Computed properties of Fr2LuAgI2Br4 (I4/mmm)

This crystal was modelled from Fr2LuAgBr6 (Fm-3m; itself a constructed crystal) by replacing 33.3% of the Br by I in an ordered pattern.

The geometry is from r2SCAN (our DFT code, 500 eV cutoff) under symmetry constraints. Single-point runs followed with the hybrid HSE06 (VASP). Values from PBEsol (our DFT code) follow a separate relaxation.

Computing times, on virtual CPUs of a shared AMD EPYC server
Method | k-points | One run
r2SCAN (our DFT code) | 4×4×4 | 60 s on 1 CPU
PBEsol (our DFT code) | 4×4×4 | 34 s on 1 CPU
r2SCAN+SOC (our DFT code) | 4×4×4 | 45 s on 4 CPUs
OFR2 (VASP) | 4×4×4 | not given
B3PW91 (VASP) | 2×2×2 | not given
HSE06 (VASP) | 2×2×2 | not given
One run is the wall time to compute the 10-atom cell from scratch, at fixed geometry with those k-points, plus any analysis of its bands, orbitals and charges, which differs between methods.

Spin-orbit coupling is left out of the properties listed below, though the crystal holds I. The formation energy's elemental references include the Br2 molecule and the I2 molecule.

The crystal is tetragonal (I4/mmm). Its primitive cell in JSON:
{"lattice_angstrom": [[4.1703, 5.6961, -4.1703], [4.0278, 5.6961, 4.0278], [8.198, 0.0, -0.1425]], "species": ["Br", "Br", "Br", "Br", "I", "I", "Ag", "Lu", "Fr", "Fr"], "fractional": [[0.7399, 0.2601, 0.2601], [0.2601, 0.7399, 0.7399], [0.2601, 0.2601, 0.7399], [0.7399, 0.7399, 0.2601], [0.2461, 0.7539, 0.2461], [0.7539, 0.2461, 0.7539], [0.0, 0.0, 0.0], [0.5, 0.5, 0.5], [0.25, 0.25, 0.25], [0.75, 0.75, 0.75]]}

Property | r2SCAN | HSE06 | PBEsol
Band gap (eV) | 3.10 | 3.73 | 2.37
Formation energy (eV/atom) | −1.772 | n/a | −1.555
Volume per atom (Å³) | 38.27 | n/a | 36.37
Harmonic-mean electron mass (m_e) | 0.274 | n/a | 0.237

In r2SCAN the gap is indirect; the valence edge is mainly I p, Br p and Ag d; the conduction edge is mainly Ag s and Lu s.

At 0 K, r2SCAN finds a vibration that is very soft or unstable.